Relaxed structures from a DFT study of these cases:
- Mo(CO)6 adsorbed on a full inhibitor layer of isopropanol (bound by iPrOH → C3H7O* + ½ H2; 3.9 per nm²) on bare Mo(110)
- Mo(CO)6 adsorbed on a full inhibitor layer of isopropanol (bound by iPrOH → C3H7O* + ½ H2; 3.9 per nm²), less one molecule per cell, on bare Mo(110)
- the reaction Mo(CO)6 → Mo(CO)5* + CO* at a full inhibitor layer of isopropanol (bound by iPrOH → C3H7O* + ½ H2; 3.9 per nm²), less one molecule per cell, on bare Mo(110)

They can include metastable forms and reference structures, such as a clean host or a free molecule. Learned potentials proposed many of the starting structures, and made any amorphous part.

A slab (C24H42Mo89O12), relaxed in r2SCAN+rVV10 with the first 44 atoms held:
167
Lattice="12.9631 0 0 -6.1003 11.8623 0 0 0 30" pbc="T T F"
Mo 6.482 0 6
Mo 9.15 0.539 6
Mo 11.819 1.078 6
Mo 1.525 1.618 6
Mo 4.194 2.157 6
Mo 6.863 2.696 6
Mo 9.532 3.235 6
Mo -0.762 3.774 6
Mo 1.906 4.314 6
Mo 4.575 4.853 6
Mo 7.244 5.392 6
Mo -3.05 5.931 6
Mo -0.381 6.47 6
Mo 2.288 7.01 6
Mo 4.957 7.549 6
Mo 7.625 8.088 6
Mo -2.669 8.627 6
Mo 0 9.166 6
Mo 2.669 9.706 6
Mo 5.338 10.245 6
Mo -4.957 10.784 6
Mo -2.288 11.323 6
Mo 0 0 8.223
Mo 2.669 0.539 8.223
Mo 5.338 1.078 8.223
Mo 8.007 1.618 8.223
Mo 10.676 2.157 8.223
Mo 0.381 2.696 8.223
Mo 3.05 3.235 8.223
Mo 5.719 3.774 8.223
Mo 8.388 4.314 8.223
Mo -1.906 4.853 8.223
Mo 0.763 5.392 8.223
Mo 3.431 5.931 8.223
Mo 6.1 6.47 8.223
Mo 8.769 7.01 8.223
Mo -1.525 7.549 8.223
Mo 1.144 8.088 8.223
Mo 3.813 8.627 8.223
Mo 6.482 9.166 8.223
Mo -3.813 9.706 8.223
Mo -1.144 10.245 8.223
Mo 1.525 10.784 8.223
Mo 4.194 11.323 8.223
Mo 9.141 0.542 10.424
Mo 1.512 1.619 10.426
Mo 6.867 2.703 10.445
Mo -0.394 6.472 10.43
Mo 4.939 7.554 10.422
Mo 11.808 1.053 10.46
Mo 4.187 2.13 10.452
Mo 9.539 3.224 10.464
Mo -0.761 3.781 10.469
Mo 1.908 4.313 10.466
Mo 4.57 4.85 10.47
Mo 7.237 5.391 10.467
Mo 9.894 5.905 10.49
Mo 2.272 6.986 10.461
Mo 7.616 8.056 10.453
Mo -2.669 8.629 10.451
Mo 0.001 9.157 10.473
Mo 2.667 9.713 10.469
Mo 5.34 10.243 10.466
Mo -4.961 10.78 10.466
Mo -2.296 11.32 10.468
Mo 0.363 11.838 10.489
Mo -3.827 9.613 12.546
Mo 0.087 0.044 12.616
Mo 2.65 0.523 12.637
Mo 5.368 1.117 12.612
Mo 7.95 1.559 12.579
Mo 10.571 2.163 12.613
Mo 0.357 2.602 12.556
Mo 2.956 3.222 12.603
Mo 5.704 3.681 12.557
Mo -1.804 4.882 12.64
Mo 3.512 5.975 12.626
Mo 6.067 6.467 12.624
Mo 8.779 7.037 12.633
Mo -1.588 7.488 12.581
Mo 1.036 8.098 12.617
Mo 3.784 8.535 12.553
Mo 6.392 9.153 12.607
Mo 1.625 10.821 12.63
Mo 8.346 4.229 12.717
Mo 0.737 5.423 12.669
Mo -1.224 10.171 12.747
Mo 4.166 11.362 12.669
O 2.403 4.807 14.045
O 5.83 10.749 14.032
O 4.255 0.007 14.068
O 10.161 3.746 14.14
O 7.623 5.858 14.059
O 0.605 9.704 14.123
H 7.027 3.603 15.334
H 5.582 4.625 15.264
H -1.442 2.884 15.379
H 1.964 8.89 15.399
H 4.763 8.86 15.432
C 4.178 0.045 15.518
H 1.679 2.728 15.473
C 10.629 3.513 15.497
C 2.552 4.697 15.484
H -1.223 5.367 15.538
C 7.393 5.737 15.487
C 1.051 9.493 15.491
C 5.967 10.644 15.473
H 2.078 11.389 15.536
H 2.075 0.487 15.563
H -0.119 0.789 15.638
H 3.574 4.335 15.644
H 5.685 7.01 15.595
H 6.936 10.156 15.637
H -3.652 10.623 15.577
H 5.69 1.574 15.658
H 9.188 1.921 15.713
H 4.031 2.182 15.67
C 6.559 4.5 15.748
H 3.112 6.763 15.705
H -0.29 7.814 15.685
H 7.222 7.881 15.69
H 0.543 4.034 15.838
H 11.103 0.637 15.908
H 8.382 5.631 15.942
H 1.384 6.438 15.915
O -3.204 8.038 15.916
H 3.898 10.328 15.904
H -1.26 11.112 15.863
C 4.679 1.378 16.026
C 1.561 3.678 16.003
C 6.699 6.976 16.002
C 4.84 9.789 16.004
C -3.335 11.597 15.957
C 12.069 0.162 16.087
C 2.387 6.057 16.119
C -1.924 4.808 16.168
C 0.003 8.705 16.247
C 1.407 10.801 16.171
C 9.583 2.761 16.294
H -2.788 5.444 16.355
H -0.891 9.308 16.408
H 0.531 11.41 16.385
H 8.757 3.413 16.573
H 6.402 4.357 16.821
H -3.402 11.599 17.049
H 4.689 1.382 17.119
H 1.71 3.51 17.073
H -1.446 4.586 17.126
H 6.634 6.949 17.094
C -3.16 8.042 17.057
H 5.002 9.547 17.057
H 1.909 10.591 17.12
H 12.238 0.093 17.165
H 10.028 2.372 17.213
H 2.525 5.99 17.2
H 0.397 8.403 17.221
O 7.114 9.762 18.93
O 8.192 5.311 19.024
C 8.078 9.152 19.02
O -1.418 10.752 19.004
C 8.763 6.301 19.075
O -0.422 6.389 19.124
C -1.396 6.987 19.125
Mo -3.147 8.064 19.105
C -2.044 9.796 19.058
C -3.193 8.099 21.162
O -3.219 8.12 22.304

A slab (C24H42Mo89O12), relaxed in r2SCAN+rVV10 with the first 44 atoms held:
167
Lattice="12.9631 0 0 -6.1003 11.8623 0 0 0 30" pbc="T T F"
Mo 6.482 0 6
Mo 9.15 0.539 6
Mo 11.819 1.078 6
Mo 1.525 1.618 6
Mo 4.194 2.157 6
Mo 6.863 2.696 6
Mo 9.532 3.235 6
Mo -0.762 3.774 6
Mo 1.906 4.314 6
Mo 4.575 4.853 6
Mo 7.244 5.392 6
Mo -3.05 5.931 6
Mo -0.381 6.47 6
Mo 2.288 7.01 6
Mo 4.957 7.549 6
Mo 7.625 8.088 6
Mo -2.669 8.627 6
Mo 0 9.166 6
Mo 2.669 9.706 6
Mo 5.338 10.245 6
Mo -4.957 10.784 6
Mo -2.288 11.323 6
Mo 0 0 8.223
Mo 2.669 0.539 8.223
Mo 5.338 1.078 8.223
Mo 8.007 1.618 8.223
Mo 10.676 2.157 8.223
Mo 0.381 2.696 8.223
Mo 3.05 3.235 8.223
Mo 5.719 3.774 8.223
Mo 8.388 4.314 8.223
Mo -1.906 4.853 8.223
Mo 0.763 5.392 8.223
Mo 3.431 5.931 8.223
Mo 6.1 6.47 8.223
Mo 8.769 7.01 8.223
Mo -1.525 7.549 8.223
Mo 1.144 8.088 8.223
Mo 3.813 8.627 8.223
Mo 6.482 9.166 8.223
Mo -3.813 9.706 8.223
Mo -1.144 10.245 8.223
Mo 1.525 10.784 8.223
Mo 4.194 11.323 8.223
Mo 9.141 0.539 10.425
Mo 1.509 1.618 10.428
Mo 4.185 2.128 10.45
Mo 6.867 2.702 10.444
Mo -0.391 6.47 10.428
Mo 4.94 7.55 10.427
Mo 7.618 8.058 10.45
Mo -2.665 8.633 10.446
Mo 11.806 1.053 10.458
Mo 9.534 3.225 10.469
Mo -0.762 3.781 10.471
Mo 1.908 4.311 10.467
Mo 4.567 4.852 10.463
Mo 7.234 5.391 10.466
Mo 9.898 5.907 10.491
Mo 2.272 6.985 10.461
Mo 0.001 9.156 10.472
Mo 2.669 9.711 10.471
Mo 5.339 10.242 10.465
Mo -4.964 10.782 10.463
Mo -2.298 11.321 10.468
Mo 0.365 11.838 10.49
Mo 5.711 3.687 12.547
Mo 0.083 0.04 12.619
Mo 2.65 0.516 12.639
Mo 5.364 1.119 12.61
Mo 7.942 1.556 12.585
Mo 10.577 2.158 12.603
Mo 0.353 2.6 12.561
Mo 2.963 3.219 12.6
Mo -1.807 4.882 12.642
Mo 3.512 5.973 12.62
Mo 6.08 6.451 12.64
Mo 8.797 7.049 12.616
Mo -1.591 7.487 12.591
Mo 1.04 8.093 12.611
Mo 3.785 8.531 12.56
Mo 6.4 9.146 12.6
Mo -3.818 9.616 12.551
Mo 1.626 10.816 12.634
Mo 8.303 4.239 12.735
Mo 0.731 5.424 12.67
Mo -1.231 10.172 12.748
Mo 4.165 11.353 12.665
O 2.394 4.806 14.035
O 5.826 10.726 14.027
O 4.263 0.016 14.071
O 10.089 3.743 14.102
O 7.688 5.934 14.064
O 0.57 9.691 14.107
H 11.328 2.743 15.37
H 5.148 8.608 15.43
H 1.82 8.752 15.409
C 4.21 0.093 15.52
H 1.694 2.712 15.46
C 10.465 3.416 15.471
C 2.537 4.7 15.475
C 7.651 5.926 15.514
C 0.962 9.433 15.485
C 5.982 10.598 15.466
H 2.066 0.315 15.558
H 5.608 1.732 15.621
H 9.055 1.789 15.55
H 3.912 2.218 15.577
H 3.569 4.368 15.639
H 6.037 4.501 15.575
H -1.3 5.196 15.624
H 5.514 6.192 15.647
H 7.015 10.264 15.614
H 2.222 11.172 15.55
H -0.381 0.815 15.709
H 3.038 6.782 15.692
H 9.065 7.546 15.691
H -0.455 7.818 15.664
H -3.477 10.502 15.704
H 0.538 4 15.826
H 8.381 5.176 15.811
H 7.37 8.049 15.76
H 3.986 9.886 15.815
H 10.864 0.436 15.923
H 1.318 6.409 15.907
H -1.154 11.236 15.875
C 4.606 1.478 15.979
C 1.563 3.661 15.99
C 6.281 5.487 15.984
C 5.014 9.55 15.972
C -3.262 11.535 15.997
C 11.879 0.083 16.117
C 9.335 2.664 16.146
C 2.332 6.057 16.108
C 8.073 7.271 16.062
C -2.037 4.649 16.221
C -0.16 8.719 16.212
C 1.441 10.705 16.159
H 8.444 3.284 16.262
H -1.048 9.347 16.315
H 0.648 11.437 16.296
H 10.114 5.335 16.452
H 5.171 9.371 17.038
H 4.593 1.528 17.07
H 9.651 2.328 17.136
H 1.714 3.492 17.059
H 6.258 5.431 17.076
H 1.855 10.463 17.142
H -3.319 11.616 17.085
H 12.028 0.006 17.196
H -1.573 4.35 17.164
H 2.478 5.994 17.189
H 8.099 7.226 17.155
H 0.176 8.427 17.21
O 7.645 9.923 18.252
O -1.859 6.869 18.477
O -0.865 11.27 18.686
C -4.424 9.718 18.934
C -2.238 7.756 19.09
C -1.604 10.578 19.218
Mo -2.882 9.334 20.233
C -4.129 8.072 21.27
C -3.497 10.919 21.388
C -1.38 8.941 21.579
O 8.14 7.369 21.842
O -3.837 11.806 22.022
O -0.543 8.719 22.323

A slab (C24H42Mo89O12), relaxed in r2SCAN+rVV10 with the first 44 atoms held:
167
Lattice="12.9631 0 0 -6.1003 11.8623 0 0 0 30" pbc="T T F"
Mo 6.482 0 6
Mo 9.15 0.539 6
Mo 11.819 1.078 6
Mo 1.525 1.618 6
Mo 4.194 2.157 6
Mo 6.863 2.696 6
Mo 9.532 3.235 6
Mo -0.762 3.774 6
Mo 1.906 4.314 6
Mo 4.575 4.853 6
Mo 7.244 5.392 6
Mo -3.05 5.931 6
Mo -0.381 6.47 6
Mo 2.288 7.01 6
Mo 4.957 7.549 6
Mo 7.625 8.088 6
Mo -2.669 8.627 6
Mo 0 9.166 6
Mo 2.669 9.706 6
Mo 5.338 10.245 6
Mo -4.957 10.784 6
Mo -2.288 11.323 6
Mo 0 0 8.223
Mo 2.669 0.539 8.223
Mo 5.338 1.078 8.223
Mo 8.007 1.618 8.223
Mo 10.676 2.157 8.223
Mo 0.381 2.696 8.223
Mo 3.05 3.235 8.223
Mo 5.719 3.774 8.223
Mo 8.388 4.314 8.223
Mo -1.906 4.853 8.223
Mo 0.763 5.392 8.223
Mo 3.431 5.931 8.223
Mo 6.1 6.47 8.223
Mo 8.769 7.01 8.223
Mo -1.525 7.549 8.223
Mo 1.144 8.088 8.223
Mo 3.813 8.627 8.223
Mo 6.482 9.166 8.223
Mo -3.813 9.706 8.223
Mo -1.144 10.245 8.223
Mo 1.525 10.784 8.223
Mo 4.194 11.323 8.223
Mo 9.183 0.529 10.398
Mo 6.866 2.672 10.432
Mo 1.884 4.346 10.447
Mo -0.398 6.476 10.445
Mo 2.276 6.996 10.448
Mo 0.417 11.811 10.39
Mo 11.831 1.075 10.453
Mo 1.537 1.64 10.464
Mo 4.175 2.156 10.479
Mo 9.504 3.229 10.457
Mo -0.8 3.776 10.476
Mo 4.552 4.859 10.486
Mo 7.21 5.391 10.458
Mo 9.873 5.918 10.473
Mo 4.955 7.562 10.466
Mo 7.627 8.096 10.452
Mo -2.646 8.655 10.474
Mo 0.002 9.147 10.462
Mo 2.695 9.686 10.45
Mo 5.363 10.254 10.471
Mo -4.92 10.797 10.459
Mo -2.27 11.342 10.505
Mo 1.543 10.759 12.529
Mo -0.005 0.115 12.597
Mo 5.526 0.938 12.592
Mo 8.094 1.561 12.574
Mo 0.377 2.726 12.623
Mo -1.893 4.89 12.592
Mo 0.783 5.298 12.621
Mo 8.83 7.151 12.623
Mo -1.562 7.432 12.615
Mo 1.11 8.154 12.593
Mo 3.75 8.574 12.555
Mo -3.908 9.696 12.614
Mo 4.172 11.275 12.635
Mo 10.704 2 12.665
Mo 2.867 3.177 12.731
Mo 5.602 3.725 12.714
Mo 8.203 4.441 12.697
Mo 3.47 5.956 12.699
Mo 6.212 6.582 12.688
Mo 6.498 9.339 12.665
Mo 2.715 0.588 12.762
Mo -1.095 10.264 12.779
C 5.189 5.138 13.944
C 4.761 2.148 13.992
C 8.85 2.811 13.988
O 9.876 3.716 14.027
O -0.48 8.404 14.144
O 4.766 9.697 14.078
O -2.867 10.798 14.106
O -0.696 1.723 14.159
O 2.373 4.854 14.176
O 7.896 6.065 14.161
O 3.458 1.967 14.363
O 4.923 6.255 14.497
Mo 6.863 2.46 15.104
H 4.047 8.097 15.116
H 0.088 5.827 15.155
H -3.156 7.57 15.198
H 2.373 9.968 15.199
H -5.168 10.207 15.306
H 1.108 7.999 15.362
C 4.342 9.117 15.367
H -0.84 3.928 15.548
H 3.788 4.319 15.528
C 0.016 7.974 15.459
H 1.296 0.039 15.629
C -0.768 1.772 15.612
C 2.773 4.711 15.588
C 8.288 6.08 15.579
H -1.5 6.446 15.603
H 2.747 6.865 15.617
C -3.07 10.67 15.553
H 5.516 11.582 15.596
H 10.266 0.864 15.704
H 1.834 2.785 15.717
H 8.984 5.242 15.673
C -0.429 6.564 15.773
H 6.368 8.609 15.797
H -2.778 9.644 15.769
H -1.236 11.763 15.832
C 9.005 7.366 15.914
H 8.319 8.211 15.899
C 3.164 9.848 15.945
C -4.525 10.877 15.879
C 11.286 0.656 16.042
C 7.126 0.778 15.981
H 0.25 1.593 15.96
C -1.255 3.108 16.131
H 10.628 3.172 16.092
H 6.528 5.004 16.234
H -0.215 9.964 16.241
C 1.908 3.704 16.293
C 2.783 6.043 16.327
C 5.509 9.033 16.315
H 3.428 10.829 16.323
C -2.202 11.642 16.315
H 3.43 0.76 16.373
C 5.494 2.726 16.495
H 0.922 4.113 16.483
C 7.103 5.889 16.496
H 6.445 6.749 16.462
C -0.378 8.936 16.547
C 8.054 3.032 16.556
H 5.781 10.003 16.725
O 1.166 11.706 16.663
H -0.226 6.337 16.822
H 2.754 9.27 16.778
H 3.7 6.142 16.91
H -3.525 7.288 16.916
H -1.415 8.793 16.851
H -4.691 10.717 16.948
H 1.934 6.132 17.004
H 11.273 0.555 17.13
H 5.246 8.377 17.147
H -0.948 3.219 17.173
H 2.372 3.465 17.252
H -2.034 11.273 17.329
O 4.793 2.852 17.41
H 0.251 8.754 17.422
O 8.686 3.275 17.497
H 7.47 5.763 17.516

A slab (C21H35Mo89O11), relaxed in r2SCAN+rVV10 with the first 44 atoms held:
156
Lattice="12.9631 0 0 -6.1003 11.8623 0 0 0 27.5" pbc="T T F"
Mo 6.482 0 6
Mo 9.15 0.539 6
Mo 11.819 1.078 6
Mo 1.525 1.618 6
Mo 4.194 2.157 6
Mo 6.863 2.696 6
Mo 9.532 3.235 6
Mo -0.762 3.774 6
Mo 1.906 4.314 6
Mo 4.575 4.853 6
Mo 7.244 5.392 6
Mo -3.05 5.931 6
Mo -0.381 6.47 6
Mo 2.288 7.01 6
Mo 4.957 7.549 6
Mo 7.625 8.088 6
Mo -2.669 8.627 6
Mo 0 9.166 6
Mo 2.669 9.706 6
Mo 5.338 10.245 6
Mo -4.957 10.784 6
Mo -2.288 11.323 6
Mo 0 0 8.223
Mo 2.669 0.539 8.223
Mo 5.338 1.078 8.223
Mo 8.007 1.618 8.223
Mo 10.676 2.157 8.223
Mo 0.381 2.696 8.223
Mo 3.05 3.235 8.223
Mo 5.719 3.774 8.223
Mo 8.388 4.314 8.223
Mo -1.906 4.853 8.223
Mo 0.763 5.392 8.223
Mo 3.431 5.931 8.223
Mo 6.1 6.47 8.223
Mo 8.769 7.01 8.223
Mo -1.525 7.549 8.223
Mo 1.144 8.088 8.223
Mo 3.813 8.627 8.223
Mo 6.482 9.166 8.223
Mo -3.813 9.706 8.223
Mo -1.144 10.245 8.223
Mo 1.525 10.784 8.223
Mo 4.194 11.323 8.223
Mo 9.157 0.549 10.444
Mo 11.833 1.042 10.435
Mo 1.532 1.607 10.413
Mo -0.728 3.749 10.406
Mo 4.557 4.842 10.418
Mo 2.262 6.977 10.438
Mo 7.599 8.097 10.42
Mo -2.285 11.319 10.447
Mo 4.215 2.133 10.457
Mo 6.869 2.723 10.451
Mo 9.541 3.236 10.486
Mo 1.912 4.3 10.456
Mo 7.224 5.425 10.457
Mo -3.042 5.938 10.463
Mo -0.409 6.446 10.475
Mo 4.94 7.57 10.461
Mo -2.674 8.603 10.483
Mo -0.013 9.136 10.481
Mo 2.657 9.71 10.492
Mo 5.336 10.247 10.451
Mo -4.963 10.775 10.453
Mo 0.402 11.854 10.555
Mo -3.814 9.742 12.528
Mo 0.119 0.01 12.601
Mo 2.673 0.514 12.636
Mo 5.312 1.08 12.582
Mo 10.793 2.11 12.596
Mo 0.399 2.594 12.568
Mo 3.011 3.219 12.572
Mo 8.41 4.441 12.614
Mo 0.752 5.358 12.643
Mo 3.431 5.971 12.604
Mo 5.961 6.44 12.581
Mo 1.042 8.096 12.614
Mo 3.721 8.516 12.553
Mo 5.711 3.78 12.665
Mo -1.75 4.701 12.653
Mo 8.549 7.196 12.71
Mo -1.684 7.499 12.706
Mo -1.217 10.121 12.74
Mo 1.625 10.788 12.68
Mo 4.249 11.202 12.663
Mo 7.917 1.758 12.793
Mo 6.436 9.16 12.764
C 9.758 5.512 13.851
C 9.627 1.208 13.984
O 2.42 4.744 14.028
O 0.489 9.598 14.124
O 5.89 10.815 14.085
O -1.842 11.813 14.05
O 8.87 0.114 14.232
C 7.197 3.162 14.174
O 6.95 7.479 14.156
O -3.026 6.779 14.307
O 6.129 3.633 14.732
Mo 9.344 3.273 14.996
H 2.327 2.456 15.309
H -0.626 7.419 15.33
H 1.618 8.401 15.321
H 0.261 0.87 15.449
H 5.183 5.966 15.402
H 7.637 6.026 15.366
H 3.751 4.445 15.549
C 2.665 4.567 15.459
C 7.082 6.952 15.519
C 0.767 9.075 15.477
C 6.049 10.865 15.537
C -1.753 11.719 15.504
H 4.535 9.338 15.649
H -3.548 10.537 15.596
H 6.018 1.202 15.664
H 6.94 10.261 15.724
H -1.107 10.862 15.679
H 11.514 1.042 15.85
H 4.445 1.993 15.795
H 0.89 3.396 15.753
H 2.735 6.679 15.829
H -4.233 8.302 15.839
H 2.299 0.398 15.913
C 1.966 3.304 15.898
C -1.912 3.805 15.871
H 1.846 10.889 15.929
C 12.395 0.419 16.002
C -0.417 8.276 15.977
H -1.322 8.885 16.04
C 5.005 1.095 16.058
H 1.13 5.937 16.053
C 5.726 6.617 16.089
H 3.993 10.948 16.149
C -3.12 11.424 16.072
C 2.204 5.798 16.196
C 4.827 10.249 16.178
H 5.138 7.515 16.274
C 8.986 1.893 16.363
C 7.888 7.886 16.393
C 1.208 10.167 16.431
O -1.035 4.216 16.506
C 8.579 4.335 16.485
H 7.271 8.691 16.795
H 0.373 10.699 16.886
H 2.158 3.103 16.955
H 5.86 6.083 17.032
H -0.197 7.892 16.977
H 12.644 0.412 17.066
H 5.07 1.031 17.147
H -3.044 11.237 17.147
O 8.785 1.135 17.211
H 8.288 7.321 17.236
H 1.784 9.712 17.24
H 5.027 9.998 17.223
H 2.4 5.691 17.265
O 8.17 4.78 17.47

A slab (C21H35Mo89O11), relaxed in r2SCAN+rVV10 with the first 44 atoms held:
156
Lattice="12.9631 0 0 -6.1003 11.8623 0 0 0 27.5" pbc="T T F"
Mo 6.482 0 6
Mo 9.15 0.539 6
Mo 11.819 1.078 6
Mo 1.525 1.618 6
Mo 4.194 2.157 6
Mo 6.863 2.696 6
Mo 9.532 3.235 6
Mo -0.762 3.774 6
Mo 1.906 4.314 6
Mo 4.575 4.853 6
Mo 7.244 5.392 6
Mo -3.05 5.931 6
Mo -0.381 6.47 6
Mo 2.288 7.01 6
Mo 4.957 7.549 6
Mo 7.625 8.088 6
Mo -2.669 8.627 6
Mo 0 9.166 6
Mo 2.669 9.706 6
Mo 5.338 10.245 6
Mo -4.957 10.784 6
Mo -2.288 11.323 6
Mo 0 0 8.223
Mo 2.669 0.539 8.223
Mo 5.338 1.078 8.223
Mo 8.007 1.618 8.223
Mo 10.676 2.157 8.223
Mo 0.381 2.696 8.223
Mo 3.05 3.235 8.223
Mo 5.719 3.774 8.223
Mo 8.388 4.314 8.223
Mo -1.906 4.853 8.223
Mo 0.763 5.392 8.223
Mo 3.431 5.931 8.223
Mo 6.1 6.47 8.223
Mo 8.769 7.01 8.223
Mo -1.525 7.549 8.223
Mo 1.144 8.088 8.223
Mo 3.813 8.627 8.223
Mo 6.482 9.166 8.223
Mo -3.813 9.706 8.223
Mo -1.144 10.245 8.223
Mo 1.525 10.784 8.223
Mo 4.194 11.323 8.223
Mo 9.137 0.544 10.437
Mo 1.515 1.622 10.428
Mo 6.87 2.692 10.448
Mo -0.397 6.469 10.429
Mo 4.94 7.549 10.434
Mo -2.673 8.634 10.449
Mo 11.814 1.068 10.466
Mo 4.19 2.129 10.45
Mo 9.527 3.208 10.452
Mo -0.758 3.786 10.459
Mo 1.907 4.31 10.474
Mo 4.578 4.848 10.473
Mo 7.243 5.389 10.471
Mo 9.906 5.919 10.457
Mo 2.274 6.981 10.455
Mo 7.614 8.062 10.454
Mo 0.001 9.154 10.472
Mo 2.664 9.713 10.469
Mo 5.331 10.247 10.466
Mo -4.962 10.782 10.463
Mo -2.296 11.321 10.464
Mo 0.376 11.851 10.511
Mo 0.087 0.044 12.616
Mo 2.656 0.519 12.629
Mo 5.371 1.145 12.605
Mo 10.671 2.168 12.555
Mo 0.324 2.607 12.598
Mo 2.972 3.229 12.602
Mo 5.665 3.701 12.569
Mo 8.326 4.31 12.607
Mo -1.869 4.832 12.588
Mo 3.495 5.967 12.643
Mo 8.801 7.042 12.624
Mo -1.591 7.483 12.579
Mo 1.056 8.082 12.596
Mo 3.792 8.528 12.559
Mo 6.41 9.144 12.631
Mo -3.828 9.613 12.561
Mo 1.638 10.817 12.617
Mo 4.176 11.281 12.647
Mo 7.996 1.628 12.72
Mo 0.733 5.424 12.656
Mo 6.065 6.462 12.665
Mo -1.249 10.182 12.735
O 2.349 4.797 14.043
O 7.73 5.868 14.036
O 5.844 10.77 14.042
O 4.261 0.031 14.07
O 0.541 9.668 14.053
O 8.095 1.779 15.033
H 1.701 8.612 15.353
C 0.873 9.329 15.428
C 4.153 0.108 15.516
H 3.537 2.15 15.495
H 1.393 2.798 15.455
C 2.425 4.695 15.492
C 7.747 5.766 15.487
H -0.615 7.774 15.536
H 5.054 8.803 15.501
C 6.002 10.732 15.486
H 2.003 0.103 15.577
H -0.324 0.961 15.578
H 9.771 5.005 15.55
H -3.372 10.349 15.585
H 2.208 10.994 15.566
H 5.283 1.948 15.659
H 3.418 4.276 15.697
H 7.295 4.788 15.701
H 3.092 6.731 15.7
H -3.326 6.762 15.717
H 5.866 6.78 15.684
H 7.027 10.377 15.651
H 0.35 4.196 15.772
H 7.291 7.839 15.753
H 10.927 0.633 15.858
H 1.34 6.495 15.883
H -1.129 11.366 15.907
C 11.941 0.265 16.05
C 4.313 1.542 15.964
C 1.334 3.762 15.973
C 9.172 5.81 15.988
H 3.999 10.136 15.984
C -3.262 11.371 15.962
C 2.321 6.07 16.106
C 6.89 6.868 16.059
C -0.311 8.664 16.097
C 5.013 9.742 16.058
C 1.388 10.555 16.143
C 8.155 1.841 16.186
H -1.169 9.335 16.153
H 0.619 11.317 16.255
H 4.211 1.614 17.049
H 1.427 3.586 17.047
H 12.117 0.255 17.128
H 9.183 5.712 17.076
H 6.87 6.816 17.149
H -0.043 8.359 17.112
H 5.234 9.542 17.108
H 1.754 10.28 17.135
H -3.311 11.352 17.054
H 2.44 6.006 17.19
O 11.059 3.624 17.79
C 10.051 3.109 17.933
Mo 8.299 2.058 18.239
C 7.013 3.657 18.178
O 6.222 4.482 18.221
C 9.416 0.363 18.516
C 6.659 0.888 18.591
O 5.764 0.213 18.82
O 3.894 11.271 18.764
C 8.482 2.409 20.244
O 8.589 2.625 21.363
